Relaxed structures from a DFT study of SiCl4 adsorbed on Co(0001)

They can include metastable forms and reference structures, such as a clean host or a free molecule. Learned potentials proposed many of the starting structures, and made any amorphous part.

A slab (Cl4Co64Si, net moment 103.9 μB), relaxed in rev-vdW-DF2 with the first 32 atoms held:
69
Lattice="9.913 0 0 -4.9565 8.5849 0 0 0 25" pbc="T T F"
Co 0 1.431 6
Co 2.478 1.431 6
Co 4.957 1.431 6
Co 7.435 1.431 6
Co -1.239 3.577 6
Co 1.239 3.577 6
Co 3.717 3.577 6
Co 6.196 3.577 6
Co -2.478 5.723 6
Co 0 5.723 6
Co 2.478 5.723 6
Co 4.957 5.723 6
Co -3.717 7.87 6
Co -1.239 7.87 6
Co 1.239 7.87 6
Co 3.717 7.87 6
Co 1.239 0.715 8.001
Co 3.717 0.715 8.001
Co 6.196 0.715 8.001
Co 8.674 0.715 8.001
Co 0 2.862 8.001
Co 2.478 2.862 8.001
Co 4.957 2.862 8.001
Co 7.435 2.862 8.001
Co -1.239 5.008 8.001
Co 1.239 5.008 8.001
Co 3.717 5.008 8.001
Co 6.196 5.008 8.001
Co -2.478 7.154 8.001
Co 0 7.154 8.001
Co 2.478 7.154 8.001
Co 4.957 7.154 8.001
Co 0.011 1.424 10.039
Co 2.489 1.424 10.039
Co 4.969 1.426 10.048
Co 7.444 1.426 10.047
Co -1.23 3.57 10.041
Co 1.25 3.572 10.04
Co 3.729 3.57 10.042
Co 6.206 3.569 10.048
Co -2.468 5.717 10.039
Co 0.011 5.717 10.04
Co 2.488 5.716 10.04
Co 4.967 5.717 10.039
Co -3.707 7.863 10.04
Co -1.229 7.863 10.039
Co 1.25 7.865 10.041
Co 3.729 7.863 10.039
Co 1.247 0.71 11.983
Co 3.719 0.707 11.978
Co 6.203 0.703 11.992
Co 8.688 0.707 11.977
Co 0.013 2.857 11.977
Co 2.482 2.857 11.979
Co 4.958 2.86 11.993
Co 7.449 2.861 11.993
Co -1.229 5.007 11.977
Co 1.247 5.003 11.984
Co 3.723 5.007 11.979
Co 6.203 5.01 11.978
Co -2.471 7.15 11.983
Co 0.005 7.145 11.977
Co 2.489 7.145 11.977
Co 4.965 7.15 11.983
Cl 6.237 0.205 15.247
Cl 7.896 3.09 15.245
Cl 4.569 3.083 15.267
Si 6.239 2.124 15.941
Cl 6.254 2.117 17.975

A slab (Cl4Co64Si, net moment 103.9 μB), relaxed in rev-vdW-DF2 with the first 32 atoms held:
69
Lattice="9.913 0 0 -4.9565 8.5849 0 0 0 25" pbc="T T F"
Co 0 1.431 6
Co 2.478 1.431 6
Co 4.957 1.431 6
Co 7.435 1.431 6
Co -1.239 3.577 6
Co 1.239 3.577 6
Co 3.717 3.577 6
Co 6.196 3.577 6
Co -2.478 5.723 6
Co 0 5.723 6
Co 2.478 5.723 6
Co 4.957 5.723 6
Co -3.717 7.87 6
Co -1.239 7.87 6
Co 1.239 7.87 6
Co 3.717 7.87 6
Co 1.239 0.715 8.001
Co 3.717 0.715 8.001
Co 6.196 0.715 8.001
Co 8.674 0.715 8.001
Co 0 2.862 8.001
Co 2.478 2.862 8.001
Co 4.957 2.862 8.001
Co 7.435 2.862 8.001
Co -1.239 5.008 8.001
Co 1.239 5.008 8.001
Co 3.717 5.008 8.001
Co 6.196 5.008 8.001
Co -2.478 7.154 8.001
Co 0 7.154 8.001
Co 2.478 7.154 8.001
Co 4.957 7.154 8.001
Co 0.012 1.424 10.042
Co 4.965 1.424 10.041
Co 7.445 1.426 10.039
Co -1.229 3.571 10.041
Co 1.251 3.57 10.042
Co 3.726 3.57 10.042
Co 6.207 3.571 10.041
Co -2.468 5.717 10.041
Co 0.009 5.717 10.039
Co 2.489 5.718 10.038
Co 4.968 5.717 10.039
Co -3.706 7.865 10.042
Co -1.229 7.865 10.041
Co 1.25 7.863 10.038
Co 3.727 7.863 10.038
Co 2.489 1.425 10.054
Co 1.24 0.707 11.994
Co 3.732 0.707 11.992
Co 6.208 0.711 11.978
Co 8.676 0.711 11.978
Co 0.002 2.86 11.978
Co 2.486 2.865 11.994
Co 4.969 2.86 11.977
Co 7.442 2.857 11.984
Co -1.232 5.003 11.984
Co 1.244 5.008 11.978
Co 3.727 5.008 11.977
Co 6.203 5.003 11.984
Co -2.471 7.144 11.977
Co 0.01 7.146 11.978
Co 2.486 7.15 11.984
Co 4.961 7.146 11.977
Cl 0.829 0.458 15.248
Cl 2.494 3.339 15.249
Cl 4.156 0.457 15.267
Si 2.489 1.42 15.942
Cl 2.477 1.426 17.976

A slab (Cl4Co64Si, net moment 103.9 μB), relaxed in rev-vdW-DF2 with the first 32 atoms held:
69
Lattice="9.913 0 0 -4.9565 8.5849 0 0 0 25" pbc="T T F"
Co 0 1.431 6
Co 2.478 1.431 6
Co 4.957 1.431 6
Co 7.435 1.431 6
Co -1.239 3.577 6
Co 1.239 3.577 6
Co 3.717 3.577 6
Co 6.196 3.577 6
Co -2.478 5.723 6
Co 0 5.723 6
Co 2.478 5.723 6
Co 4.957 5.723 6
Co -3.717 7.87 6
Co -1.239 7.87 6
Co 1.239 7.87 6
Co 3.717 7.87 6
Co 1.239 0.715 8.001
Co 3.717 0.715 8.001
Co 6.196 0.715 8.001
Co 8.674 0.715 8.001
Co 0 2.862 8.001
Co 2.478 2.862 8.001
Co 4.957 2.862 8.001
Co 7.435 2.862 8.001
Co -1.239 5.008 8.001
Co 1.239 5.008 8.001
Co 3.717 5.008 8.001
Co 6.196 5.008 8.001
Co -2.478 7.154 8.001
Co 0 7.154 8.001
Co 2.478 7.154 8.001
Co 4.957 7.154 8.001
Co 0.009 1.424 10.041
Co 2.489 1.426 10.04
Co 4.968 1.424 10.041
Co 7.445 1.423 10.047
Co -1.229 3.571 10.039
Co 1.25 3.571 10.04
Co 3.727 3.571 10.04
Co 6.206 3.571 10.039
Co -2.468 5.717 10.04
Co 0.01 5.717 10.039
Co 2.489 5.719 10.041
Co 4.967 5.717 10.039
Co -3.707 7.863 10.039
Co -1.229 7.863 10.039
Co 1.252 7.864 10.048
Co 3.726 7.865 10.048
Co 1.252 0.711 11.978
Co 3.72 0.711 11.978
Co 6.197 0.715 11.992
Co 8.687 0.715 11.993
Co 0.01 2.862 11.977
Co 2.486 2.857 11.984
Co 4.962 2.861 11.978
Co 7.442 2.865 11.978
Co -1.232 5.004 11.983
Co 1.244 4.999 11.978
Co 3.727 4.999 11.978
Co 6.203 5.004 11.983
Co -2.471 7.149 11.983
Co 0.001 7.146 11.978
Co 2.485 7.143 11.994
Co 4.97 7.146 11.978
Cl 9.1 0.977 15.248
Cl 2.478 6.681 15.243
Cl 5.773 0.979 15.268
Si 7.439 0.014 15.941
Cl 7.452 0.004 17.975

A slab (Cl4Co64Si, net moment 103.9 μB), relaxed in rev-vdW-DF2 with the first 32 atoms held:
69
Lattice="9.913 0 0 -4.9565 8.5849 0 0 0 25" pbc="T T F"
Co 0 1.431 6
Co 2.478 1.431 6
Co 4.957 1.431 6
Co 7.435 1.431 6
Co -1.239 3.577 6
Co 1.239 3.577 6
Co 3.717 3.577 6
Co 6.196 3.577 6
Co -2.478 5.723 6
Co 0 5.723 6
Co 2.478 5.723 6
Co 4.957 5.723 6
Co -3.717 7.87 6
Co -1.239 7.87 6
Co 1.239 7.87 6
Co 3.717 7.87 6
Co 1.239 0.715 8.001
Co 3.717 0.715 8.001
Co 6.196 0.715 8.001
Co 8.674 0.715 8.001
Co 0 2.862 8.001
Co 2.478 2.862 8.001
Co 4.957 2.862 8.001
Co 7.435 2.862 8.001
Co -1.239 5.008 8.001
Co 1.239 5.008 8.001
Co 3.717 5.008 8.001
Co 6.196 5.008 8.001
Co -2.478 7.154 8.001
Co 0 7.154 8.001
Co 2.478 7.154 8.001
Co 4.957 7.154 8.001
Co 0.011 1.425 10.039
Co 2.489 1.425 10.039
Co 4.968 1.425 10.04
Co 7.445 1.424 10.04
Co -1.228 3.571 10.039
Co 1.25 3.571 10.04
Co 3.728 3.571 10.039
Co 6.206 3.573 10.041
Co -2.47 5.718 10.047
Co 0.011 5.717 10.039
Co 2.489 5.717 10.039
Co 4.969 5.718 10.048
Co -3.707 7.861 10.047
Co -1.23 7.863 10.041
Co 1.25 7.864 10.04
Co 3.729 7.863 10.042
Co 1.247 0.719 11.978
Co 3.727 0.715 11.978
Co 6.203 0.711 11.984
Co 8.679 0.716 11.978
Co 0.008 2.858 11.983
Co 2.486 2.858 11.983
Co 4.962 2.853 11.978
Co 7.445 2.853 11.978
Co -1.226 5 11.978
Co 1.247 5.003 11.983
Co 3.719 5 11.978
Co 6.203 4.997 11.993
Co 2.481 7.15 11.978
Co -2.465 7.154 11.992
Co 0.012 7.15 11.978
Co 4.958 7.154 11.993
Cl 4.541 7.406 15.247
Cl 6.215 4.53 15.253
Cl -2.044 7.418 15.26
Si -3.707 6.451 15.941
Cl -3.716 6.451 17.976

A slab (Cl4Co64Si, net moment 103.9 μB), relaxed in rev-vdW-DF2 with the first 32 atoms held:
69
Lattice="9.913 0 0 -4.9565 8.5849 0 0 0 25" pbc="T T F"
Co 0 1.431 6
Co 2.478 1.431 6
Co 4.957 1.431 6
Co 7.435 1.431 6
Co -1.239 3.577 6
Co 1.239 3.577 6
Co 3.717 3.577 6
Co 6.196 3.577 6
Co -2.478 5.723 6
Co 0 5.723 6
Co 2.478 5.723 6
Co 4.957 5.723 6
Co -3.717 7.87 6
Co -1.239 7.87 6
Co 1.239 7.87 6
Co 3.717 7.87 6
Co 1.239 0.715 8.001
Co 3.717 0.715 8.001
Co 6.196 0.715 8.001
Co 8.674 0.715 8.001
Co 0 2.862 8.001
Co 2.478 2.862 8.001
Co 4.957 2.862 8.001
Co 7.435 2.862 8.001
Co -1.239 5.008 8.001
Co 1.239 5.008 8.001
Co 3.717 5.008 8.001
Co 6.196 5.008 8.001
Co -2.478 7.154 8.001
Co 0 7.154 8.001
Co 2.478 7.154 8.001
Co 4.957 7.154 8.001
Co 0.011 1.424 10.04
Co 2.488 1.423 10.04
Co 4.967 1.424 10.039
Co 7.445 1.424 10.039
Co -1.229 3.571 10.039
Co 1.25 3.572 10.04
Co 3.729 3.57 10.039
Co 6.206 3.571 10.04
Co -2.468 5.717 10.039
Co 0.013 5.718 10.047
Co 2.487 5.718 10.047
Co 4.968 5.716 10.039
Co -3.707 7.864 10.04
Co -1.227 7.862 10.042
Co 1.25 7.861 10.048
Co 3.727 7.862 10.041
Co 1.247 0.71 11.984
Co 3.723 0.714 11.979
Co 6.203 0.717 11.979
Co 8.684 0.714 11.978
Co 0.005 2.852 11.977
Co 2.489 2.852 11.977
Co 4.965 2.857 11.983
Co 7.442 2.857 11.983
Co -1.238 4.999 11.978
Co 1.247 4.995 11.991
Co 3.731 4.999 11.977
Co 6.203 5.002 11.983
Co -2.475 7.149 11.979
Co 4.969 7.149 11.978
Co 0.002 7.152 11.994
Co 2.492 7.152 11.993
Cl 2.926 7.335 15.249
Cl 1.269 4.449 15.252
Cl -0.401 7.327 15.263
Si 1.267 6.369 15.943
Cl 1.276 6.364 17.977
